Relaxed structures: amorphous Ca0.6Si0.4O1.02N0.25 on 4H-SiC

The learned potential PET-MAD made the insulator by melting and quenching. DFT then relaxed each cell, the stacks only partly.

A periodic stack with two interfaces, and hydrogen caps where the channel is cut (C120Ca29H24N14O58Si139), relaxed in r2SCAN:
384
Lattice="9.2284 5.328 0 -9.2284 5.328 0 0 0 48.0594" pbc="T T T"
Si 1.542 2.652 0.024
Si 0.026 5.268 0.021
Si 0.017 0.012 0.058
Si -1.543 2.668 0.075
Si -1.565 7.975 0.373
C 3.045 7.127 0.537
C 6.14 7.087 0.547
C -4.604 4.45 0.578
C -1.539 4.435 0.63
C 1.578 4.422 0.628
C 4.622 4.468 0.639
C 7.685 4.452 0.575
C -6.162 7.086 0.6
C -3.119 7.116 0.633
C 1.519 9.764 0.636
C 0 1.78 0.678
C -0.032 7.061 0.674
Si 0.007 1.779 2.54
Si -7.685 4.441 2.509
Si -4.609 4.438 2.463
Si -1.545 4.436 2.504
Si 1.551 4.43 2.511
Si 7.684 4.45 2.534
Si 4.615 4.451 2.497
Si -6.154 7.101 2.491
Si -3.092 7.099 2.536
Si 3.076 7.113 2.462
Si 6.139 7.099 2.468
Si -0.001 7.09 2.561
C -1.538 0.888 3.142
C 1.538 0.888 3.142
C -6.152 3.552 3.142
C -3.076 3.552 3.142
C 0 3.552 3.142
C 3.076 3.552 3.142
C 6.152 3.552 3.142
C -4.614 6.216 3.142
C -1.538 6.216 3.142
C 1.538 6.216 3.142
C 4.614 6.216 3.142
C 0 8.88 3.142
Si -1.538 0.888 5.036
Si 1.538 0.888 5.036
Si -6.152 3.552 5.036
Si -3.076 3.552 5.036
Si 0 3.552 5.036
Si 3.076 3.552 5.036
Si 6.152 3.552 5.036
Si -4.614 6.216 5.036
Si -1.538 6.216 5.036
Si 1.538 6.216 5.036
Si 4.614 6.216 5.036
Si 0 8.88 5.036
C -3.076 1.776 5.666
C 0 1.776 5.666
C 3.076 1.776 5.666
C -7.69 4.44 5.666
C -4.614 4.44 5.666
C -1.538 4.44 5.666
C 1.538 4.44 5.666
C 4.614 4.44 5.666
C 7.69 4.44 5.666
C -3.076 7.104 5.666
C 0 7.104 5.666
C 3.076 7.104 5.666
Si -3.076 1.776 7.554
Si 0 1.776 7.554
Si 3.076 1.776 7.554
Si -7.69 4.44 7.554
Si -4.614 4.44 7.554
Si -1.538 4.44 7.554
Si 1.538 4.44 7.554
Si 4.614 4.44 7.554
Si 7.69 4.44 7.554
Si -3.076 7.104 7.554
Si 0 7.104 7.554
Si 3.076 7.104 7.554
C 0 0 8.178
C -4.614 2.664 8.178
C -1.538 2.664 8.178
C 1.538 2.664 8.178
C 4.614 2.664 8.178
C -6.152 5.328 8.178
C -3.076 5.328 8.178
C 0 5.328 8.178
C 3.076 5.328 8.178
C 6.152 5.328 8.178
C -1.538 7.992 8.178
C 1.538 7.992 8.178
Si 0 0 10.071
Si -4.614 2.664 10.071
Si -1.538 2.664 10.071
Si 1.538 2.664 10.071
Si 4.614 2.664 10.071
Si -6.152 5.328 10.071
Si -3.076 5.328 10.071
Si 0 5.328 10.071
Si 3.076 5.328 10.071
Si 6.152 5.328 10.071
Si -1.538 7.992 10.071
Si 1.538 7.992 10.071
C -3.076 1.776 10.702
C 0 1.776 10.702
C 3.076 1.776 10.702
C -7.69 4.44 10.702
C -4.614 4.44 10.702
C -1.538 4.44 10.702
C 1.538 4.44 10.702
C 4.614 4.44 10.702
C 7.69 4.44 10.702
C -3.076 7.104 10.702
C 0 7.104 10.702
C 3.076 7.104 10.702
H -3.076 1.776 11.772
H 0 1.776 11.772
H 3.076 1.776 11.772
H -7.69 4.44 11.772
H -4.614 4.44 11.772
H -1.538 4.44 11.772
H 1.538 4.44 11.772
H 4.614 4.44 11.772
H 7.69 4.44 11.772
H -3.076 7.104 11.772
H 0 7.104 11.772
H 3.076 7.104 11.772
H -3.076 1.776 15.632
H 0 1.776 15.632
H 3.076 1.776 15.632
H -7.69 4.44 15.632
H -4.614 4.44 15.632
H -1.538 4.44 15.632
H 1.538 4.44 15.632
H 4.614 4.44 15.632
H 7.69 4.44 15.632
H -3.076 7.104 15.632
H 0 7.104 15.632
H 3.076 7.104 15.632
C -3.076 1.776 16.702
C 0 1.776 16.702
C 3.076 1.776 16.702
C -7.69 4.44 16.702
C -4.614 4.44 16.702
C -1.538 4.44 16.702
C 1.538 4.44 16.702
C 4.614 4.44 16.702
C 7.69 4.44 16.702
C -3.076 7.104 16.702
C 0 7.104 16.702
C 3.076 7.104 16.702
Si 0 0 17.333
Si -4.614 2.664 17.333
Si -1.538 2.664 17.333
Si 1.538 2.664 17.333
Si 4.614 2.664 17.333
Si -6.152 5.328 17.333
Si -3.076 5.328 17.333
Si 0 5.328 17.333
Si 3.076 5.328 17.333
Si 6.152 5.328 17.333
Si -1.538 7.992 17.333
Si 1.538 7.992 17.333
C 0 0 19.227
C -4.614 2.664 19.227
C -1.538 2.664 19.227
C 1.538 2.664 19.227
C 4.614 2.664 19.227
C -6.152 5.328 19.227
C -3.076 5.328 19.227
C 0 5.328 19.227
C 3.076 5.328 19.227
C 6.152 5.328 19.227
C -1.538 7.992 19.227
C 1.538 7.992 19.227
Si -3.076 1.776 19.85
Si 0 1.776 19.85
Si 3.076 1.776 19.85
Si -7.69 4.44 19.85
Si -4.614 4.44 19.85
Si -1.538 4.44 19.85
Si 1.538 4.44 19.85
Si 4.614 4.44 19.85
Si 7.69 4.44 19.85
Si -3.076 7.104 19.85
Si 0 7.104 19.85
Si 3.076 7.104 19.85
C -3.076 1.776 21.738
C 0 1.776 21.738
C 3.076 1.776 21.738
C -7.69 4.44 21.738
C -4.614 4.44 21.738
C -1.538 4.44 21.738
C 1.538 4.44 21.738
C 4.614 4.44 21.738
C 7.69 4.44 21.738
C -3.076 7.104 21.738
C 0 7.104 21.738
C 3.076 7.104 21.738
Si -1.538 0.888 22.369
Si 1.538 0.888 22.369
Si -6.152 3.552 22.369
Si -3.076 3.552 22.369
Si 0 3.552 22.369
Si 3.076 3.552 22.369
Si 6.152 3.552 22.369
Si -4.614 6.216 22.369
Si -1.538 6.216 22.369
Si 1.538 6.216 22.369
Si 4.614 6.216 22.369
Si 0 8.88 22.369
C -1.538 0.888 24.262
C 1.538 0.888 24.262
C -6.152 3.552 24.262
C -3.076 3.552 24.262
C 0 3.552 24.262
C 3.076 3.552 24.262
C 6.152 3.552 24.262
C -4.614 6.216 24.262
C -1.538 6.216 24.262
C 1.538 6.216 24.262
C 4.614 6.216 24.262
C 0 8.88 24.262
Si 0.016 1.769 24.863
Si 3.078 1.781 24.919
Si -4.62 4.439 24.937
Si -1.539 4.447 24.856
Si 1.549 4.445 24.898
Si 4.609 4.439 24.899
Si -3.081 7.09 24.89
Si 0.001 7.106 24.858
Si 3.077 7.114 24.931
Si 6.144 7.092 24.868
Si -1.531 9.764 24.889
Si 1.537 9.764 24.91
C -0.009 7.099 26.715
C 0.039 1.767 26.787
C 3.072 1.79 26.821
C -4.607 4.427 26.84
C -1.535 4.437 26.797
C 4.603 4.447 26.774
C 1.548 4.461 26.776
C -3.073 7.065 26.759
C 3.087 7.125 26.848
C 6.157 7.067 26.844
C -1.515 9.77 26.765
C 1.534 9.768 26.789
Si -1.508 2.64 27.019
Si 0.023 5.338 27.33
Si -1.549 7.984 27.319
Si 6.168 5.25 27.392
Si -4.593 7.984 27.364
Si 1.51 8 27.384
Si -4.601 2.667 27.543
Si 1.551 2.72 27.48
Si -9.207 5.322 27.502
Si -6.164 5.328 27.459
Si -3.09 5.307 27.538
Si 3.071 5.345 27.5
O -0.047 5.536 28.996
O 1.178 7.905 29.012
O -4.325 8.045 28.982
O 0.052 0.108 29.096
O 1.439 2.857 29.077
O 6.192 4.985 29.053
O -2.975 5.165 29.141
O -6.229 5.346 29.055
O 3.034 5.372 29.101
N -1.547 7.975 29.084
O -4.387 2.571 29.165
Si -0.136 7.084 29.616
Si -3.02 8.744 29.699
Ca -2.117 3.042 30.316
Ca 1.845 1.262 30.544
Ca -5.158 4.283 30.609
Ca 4.613 5.997 30.635
Ca 1.502 4.547 30.682
Ca -0.087 9.524 30.954
N -0.097 7.085 31.239
N -3.178 8.693 31.345
Ca -2.702 6.283 31.367
O -0.205 2.012 31.452
O -5.259 6.903 31.606
O -3.22 4.237 31.767
O 3.455 4.301 31.77
O 6.513 6.715 31.831
O 2.016 9.405 31.918
Si 4.472 3.044 32.086
O 3.63 7.303 32.374
Si -1.217 1.341 32.552
O 0.516 4.943 32.812
Si 0.066 6.498 32.801
O 8.493 5.123 32.882
Si 2.51 8.318 33.039
Ca -3.772 2.964 33.35
O -1.435 6.605 33.478
O 4.75 3.235 33.687
Ca -2.263 8.838 33.745
N 1.22 7.386 33.794
N -1.338 2.231 33.997
Ca 3.785 5.269 33.985
O -5.959 3.774 34.257
Ca -0.977 4.546 34.557
Ca 0.726 10.209 34.784
Si -2.254 1.884 35.344
N 5.829 5.861 35.322
Si 1.391 6.896 35.499
O -1.24 9.543 35.633
N -2.858 3.426 35.914
O 2.946 6.515 35.869
O 0.419 5.703 36.027
O 1.051 8.319 36.227
Ca -5.343 3.459 36.416
Si 6.958 5.131 36.426
N -1.575 1.377 36.936
O -7.851 5.423 36.961
Si -2.453 2.835 37.497
Si 1.123 9.262 37.595
O 6.335 4.36 37.752
Ca 4.266 5.821 37.784
O -3.879 2.545 38.261
Ca 0.369 5.064 38.266
O 2.501 8.699 38.259
O -1.464 3.673 38.498
Ca 0.03 1.06 38.641
N -0.187 9.34 38.622
O 2.577 4.766 38.841
Si -1.806 9.35 39.057
O 7.217 5.552 39.778
O -2.379 8.187 39.958
Ca -3.426 3.806 40.187
Ca 2.213 8.516 40.432
Si 2.478 5.038 40.458
O 0.856 4.878 40.732
O 3.186 6.485 40.756
O -5.448 4.657 41.166
O -0.09 1.13 41.258
Si 7.53 6.141 41.282
O 3.47 4.054 41.398
O -2.502 2.227 41.522
O -3.058 5.652 41.633
O 0.43 8.001 41.566
Ca -0.786 6.083 41.859
Ca -3.018 8.218 42.022
Si -4.566 5.466 42.302
O 6.882 5.131 42.381
Ca 4.696 6.085 42.438
Ca -0.307 3.157 42.489
Ca -7.615 6.14 42.829
N -5.16 7.016 42.768
Si 3.402 3.251 42.912
O 1.817 3.1 43.216
Si 0.475 8.159 43.169
O -4.582 4.506 43.64
O -1.153 7.988 43.574
O -0.856 4.819 43.712
O 0.979 9.594 43.715
O 1.376 6.974 43.817
N 4.206 4.359 43.948
O -0.259 1.615 44.272
Ca 7.85 4.821 44.581
Ca 1.55 4.863 44.805
Ca -2.841 3.669 45.008
Ca -4.776 6.3 45.208
Ca 2.725 8.654 45.159
Ca -1.057 6.474 45.294
Si 4.594 4.376 45.663
Si -0.036 1.803 45.85
N 6.061 5.141 46.15
O -4.584 2.756 46.297
N 4.48 2.852 46.348
N -2.906 5.517 46.27
O 1.3 2.571 46.391
O -6.282 5.233 46.392
O 3.258 5.256 46.361
O -0.082 0.264 46.456
O -1.351 2.586 46.456
O 0.204 5.233 46.496
O 1.089 8.03 46.46
Si -4.615 2.695 47.921
Si 6.121 5.309 47.875
Si -3.051 5.351 47.924
Si 4.574 2.71 48.012
Si -6.168 5.3 48.005
Si 3.101 5.337 48.035
Si 1.441 8 48.022

A periodic stack with two interfaces, and hydrogen caps where the channel is cut (C120Ca29H24N14O58Si139), relaxed in r2SCAN:
384
Lattice="9.2284 5.328 0 -9.2284 5.328 0 0 0 48.4702" pbc="T T T"
Si -1.539 2.7 0.013
Si -0.003 5.338 0.039
Si 1.547 8.006 0.03
Si 4.614 7.991 0.032
Si 1.543 2.684 0.068
Si -6.153 5.32 0.112
Si -3.073 5.341 0.064
Si 3.094 5.332 0.102
C 7.7 4.455 0.542
C -3.068 1.782 0.56
C -0.005 1.785 0.562
C 4.634 4.441 0.639
C -6.154 7.102 0.641
C -3.07 7.115 0.592
C 0.027 7.106 0.611
C 3.083 7.109 0.649
C 1.52 9.777 0.632
C -4.598 4.438 0.663
C -1.538 4.455 0.673
C 1.531 4.457 0.665
Si -0.003 1.771 2.493
Si -4.607 4.437 2.541
Si -1.538 4.442 2.542
Si 1.534 4.444 2.54
Si 4.627 4.436 2.509
Si 7.692 4.443 2.455
Si -6.151 7.104 2.527
Si -3.077 7.112 2.496
Si 0.006 7.107 2.509
Si 3.078 7.103 2.534
Si 6.154 7.1 2.492
Si 1.523 9.77 2.513
C -1.538 0.888 3.142
C 1.538 0.888 3.142
C -6.152 3.552 3.142
C -3.076 3.552 3.142
C 0 3.552 3.142
C 3.076 3.552 3.142
C 6.152 3.552 3.142
C -4.614 6.216 3.142
C -1.538 6.216 3.142
C 1.538 6.216 3.142
C 4.614 6.216 3.142
C 0 8.88 3.142
Si -1.538 0.888 5.036
Si 1.538 0.888 5.036
Si -6.152 3.552 5.036
Si -3.076 3.552 5.036
Si 0 3.552 5.036
Si 3.076 3.552 5.036
Si 6.152 3.552 5.036
Si -4.614 6.216 5.036
Si -1.538 6.216 5.036
Si 1.538 6.216 5.036
Si 4.614 6.216 5.036
Si 0 8.88 5.036
C -3.076 1.776 5.666
C 0 1.776 5.666
C 3.076 1.776 5.666
C -7.69 4.44 5.666
C -4.614 4.44 5.666
C -1.538 4.44 5.666
C 1.538 4.44 5.666
C 4.614 4.44 5.666
C 7.69 4.44 5.666
C -3.076 7.104 5.666
C 0 7.104 5.666
C 3.076 7.104 5.666
Si -3.076 1.776 7.554
Si 0 1.776 7.554
Si 3.076 1.776 7.554
Si -7.69 4.44 7.554
Si -4.614 4.44 7.554
Si -1.538 4.44 7.554
Si 1.538 4.44 7.554
Si 4.614 4.44 7.554
Si 7.69 4.44 7.554
Si -3.076 7.104 7.554
Si 0 7.104 7.554
Si 3.076 7.104 7.554
C 0 0 8.178
C -4.614 2.664 8.178
C -1.538 2.664 8.178
C 1.538 2.664 8.178
C 4.614 2.664 8.178
C -6.152 5.328 8.178
C -3.076 5.328 8.178
C 0 5.328 8.178
C 3.076 5.328 8.178
C 6.152 5.328 8.178
C -1.538 7.992 8.178
C 1.538 7.992 8.178
Si 0 0 10.071
Si -4.614 2.664 10.071
Si -1.538 2.664 10.071
Si 1.538 2.664 10.071
Si 4.614 2.664 10.071
Si -6.152 5.328 10.071
Si -3.076 5.328 10.071
Si 0 5.328 10.071
Si 3.076 5.328 10.071
Si 6.152 5.328 10.071
Si -1.538 7.992 10.071
Si 1.538 7.992 10.071
C -3.076 1.776 10.702
C 0 1.776 10.702
C 3.076 1.776 10.702
C -7.69 4.44 10.702
C -4.614 4.44 10.702
C -1.538 4.44 10.702
C 1.538 4.44 10.702
C 4.614 4.44 10.702
C 7.69 4.44 10.702
C -3.076 7.104 10.702
C 0 7.104 10.702
C 3.076 7.104 10.702
H -3.076 1.776 11.772
H 0 1.776 11.772
H 3.076 1.776 11.772
H -7.69 4.44 11.772
H -4.614 4.44 11.772
H -1.538 4.44 11.772
H 1.538 4.44 11.772
H 4.614 4.44 11.772
H 7.69 4.44 11.772
H -3.076 7.104 11.772
H 0 7.104 11.772
H 3.076 7.104 11.772
H -3.076 1.776 15.632
H 0 1.776 15.632
H 3.076 1.776 15.632
H -7.69 4.44 15.632
H -4.614 4.44 15.632
H -1.538 4.44 15.632
H 1.538 4.44 15.632
H 4.614 4.44 15.632
H 7.69 4.44 15.632
H -3.076 7.104 15.632
H 0 7.104 15.632
H 3.076 7.104 15.632
C -3.076 1.776 16.702
C 0 1.776 16.702
C 3.076 1.776 16.702
C -7.69 4.44 16.702
C -4.614 4.44 16.702
C -1.538 4.44 16.702
C 1.538 4.44 16.702
C 4.614 4.44 16.702
C 7.69 4.44 16.702
C -3.076 7.104 16.702
C 0 7.104 16.702
C 3.076 7.104 16.702
Si 0 0 17.333
Si -4.614 2.664 17.333
Si -1.538 2.664 17.333
Si 1.538 2.664 17.333
Si 4.614 2.664 17.333
Si -6.152 5.328 17.333
Si -3.076 5.328 17.333
Si 0 5.328 17.333
Si 3.076 5.328 17.333
Si 6.152 5.328 17.333
Si -1.538 7.992 17.333
Si 1.538 7.992 17.333
C 0 0 19.227
C -4.614 2.664 19.227
C -1.538 2.664 19.227
C 1.538 2.664 19.227
C 4.614 2.664 19.227
C -6.152 5.328 19.227
C -3.076 5.328 19.227
C 0 5.328 19.227
C 3.076 5.328 19.227
C 6.152 5.328 19.227
C -1.538 7.992 19.227
C 1.538 7.992 19.227
Si -3.076 1.776 19.85
Si 0 1.776 19.85
Si 3.076 1.776 19.85
Si -7.69 4.44 19.85
Si -4.614 4.44 19.85
Si -1.538 4.44 19.85
Si 1.538 4.44 19.85
Si 4.614 4.44 19.85
Si 7.69 4.44 19.85
Si -3.076 7.104 19.85
Si 0 7.104 19.85
Si 3.076 7.104 19.85
C -3.076 1.776 21.738
C 0 1.776 21.738
C 3.076 1.776 21.738
C -7.69 4.44 21.738
C -4.614 4.44 21.738
C -1.538 4.44 21.738
C 1.538 4.44 21.738
C 4.614 4.44 21.738
C 7.69 4.44 21.738
C -3.076 7.104 21.738
C 0 7.104 21.738
C 3.076 7.104 21.738
Si -1.538 0.888 22.369
Si 1.538 0.888 22.369
Si -6.152 3.552 22.369
Si -3.076 3.552 22.369
Si 0 3.552 22.369
Si 3.076 3.552 22.369
Si 6.152 3.552 22.369
Si -4.614 6.216 22.369
Si -1.538 6.216 22.369
Si 1.538 6.216 22.369
Si 4.614 6.216 22.369
Si 0 8.88 22.369
C -1.538 0.888 24.262
C 1.538 0.888 24.262
C -6.152 3.552 24.262
C -3.076 3.552 24.262
C 0 3.552 24.262
C 3.076 3.552 24.262
C 6.152 3.552 24.262
C -4.614 6.216 24.262
C -1.538 6.216 24.262
C 1.538 6.216 24.262
C 4.614 6.216 24.262
C 0 8.88 24.262
Si 0 1.77 24.946
Si 3.067 1.778 24.879
Si -7.687 4.439 24.884
Si -4.613 4.425 24.911
Si -1.542 4.43 24.878
Si 1.528 4.433 24.887
Si 4.611 4.448 24.863
Si 7.69 4.446 24.919
Si -3.067 7.105 24.872
Si 0 7.103 24.87
Si 3.079 7.105 24.864
Si 6.156 7.092 24.961
C -7.678 4.438 26.747
C -1.546 4.433 26.736
C -0.006 7.092 26.73
C 3.077 7.091 26.71
C 3.067 1.78 26.796
C -4.617 4.418 26.812
C 1.512 4.424 26.766
C 4.59 4.447 26.756
C -3.058 7.106 26.845
C -1.546 9.757 26.804
C 0.017 1.753 26.889
C 6.151 7.064 26.878
Si 4.607 2.684 27.127
Si -0.011 5.327 27.343
Si 3.037 5.325 27.31
Si 1.55 7.976 27.304
Si -6.151 5.323 27.435
Si -3.082 5.297 27.356
Si -1.487 8.009 27.426
Si 0.009 10.598 27.419
Si -1.544 2.658 27.497
Si 1.548 2.696 27.543
Si 4.587 7.94 27.493
Si 6.122 5.239 27.626
O 2.917 5.468 28.94
O -2.928 5.287 29.039
O -0.194 5.291 29.007
O -6.146 5.445 29.03
N 1.524 7.902 29.036
O 1.671 2.801 29.149
O -1.205 8.021 29.056
O 0.129 10.279 29.08
N -1.533 2.921 29.186
N 4.323 7.835 29.19
N 5.937 4.982 29.259
Si -1.543 4.529 29.58
Si 2.891 7.012 29.623
Si 0.155 8.697 29.698
Ca -4.766 4.497 30.442
Ca 6.238 6.939 30.37
Ca 1.548 0.997 30.484
Ca 4.344 4.614 30.89
O 2.76 6.51 31.131
Ca 0.947 4.237 31.194
O -1.422 4.861 31.184
O 0.213 8.748 31.287
O -6.034 5.584 31.948
N -3.373 3.3 32.226
O 0.89 2.209 32.263
O 4.115 2.809 32.276
O -3.43 6.045 32.416
O 5.37 6.033 32.372
Si -2.477 4.681 32.486
Si -5.002 6.582 32.738
Ca -1.53 8.65 32.694
Ca 1.622 7.368 32.792
Si 5.17 7.399 33.262
N 1.274 5.15 33.396
Ca -1.101 1.901 33.482
O -1.494 4.615 33.77
O 3.676 7.806 33.858
O -0.648 10.275 33.934
Ca 2.334 3.26 33.956
Ca -7.758 5.726 33.965
N -0.483 7.205 34.162
Si -0.124 5.558 34.269
O -5.421 6.439 34.295
O -3.103 1.981 34.588
O 0.449 2.365 34.992
Ca -4.927 4.298 35.37
Ca -0.557 8.834 35.666
O -7.11 4.709 35.88
O 0 4.925 35.879
Ca 2.872 6.737 35.956
Si 0.238 3.31 36.287
Ca -2.856 1.743 36.755
O 1.75 3.235 36.946
O 4.428 8.092 36.966
O 1.273 7.963 37.086
O -0.957 2.828 37.252
Si 1.617 9.549 37.335
O 0.093 10.238 37.561
N 2.976 5.578 37.922
O 6.815 5.304 38.189
Si 2.255 4.111 38.269
Ca 0.293 6.372 38.314
O -1.32 8.178 38.587
Si -1.105 9.786 38.634
O -6.76 4.449 38.667
Ca 3.414 7.627 38.973
O 0.813 4.296 39.125
O 3.177 3.241 39.291
Ca 4.945 4.543 39.319
Ca -0.361 2.328 39.407
O -0.621 10.205 40.145
O 0.906 7.121 40.387
Ca -7.55 4.992 40.636
O 4.595 6.388 40.671
Ca -1.139 8.084 41.022
O 1.153 1.745 41.139
Ca 2.023 4.164 41.078
O 5.953 3.484 41.343
N -1.372 2.663 41.486
O 2.928 8.389 41.472
Si 1.541 7.397 41.889
Ca 6.697 5.955 42.009
Si 3.953 7.053 42.059
Si 0.017 2.158 42.279
O 3.585 3.07 42.513
N 2.527 6.145 42.556
Si 5.234 3.222 42.773
Ca -2.713 3.853 42.788
N 0.334 7.965 42.921
N 5.169 7.437 43.129
N 0.867 3.369 43.226
O -0.32 0.86 43.322
Si 2.41 2.872 43.656
O 5.598 4.535 43.684
O -3.571 7.251 43.666
Ca 0.711 5.669 44.097
Ca 0.864 9.717 44.304
O 2.414 1.444 44.401
O -6.155 3.858 44.733
O -1.513 4.586 44.65
O 2.875 4.032 44.782
Ca 4.611 6.206 44.944
Ca -4.844 6.049 45.15
Ca 0.095 1.927 45.343
Ca -2.802 8.771 45.489
Si -1.578 4.551 46.225
Si -6.146 3.578 46.271
Si 3.078 3.624 46.329
O 0.113 0.106 46.684
N 4.43 2.708 46.707
O 6.045 5.361 46.722
O -1.516 2.976 46.807
O -2.955 5.218 46.848
O -0.198 5.226 46.843
O -1.398 7.882 46.805
O 1.764 8.113 46.84
O 4.397 8.063 46.828
O 1.683 2.88 46.875
O -6.057 5.094 46.942
O 3.058 5.181 46.919
Si -9.221 5.331 48.3
Si 6.148 5.324 48.333
Si 4.617 2.666 48.424
Si -1.5 7.992 48.383
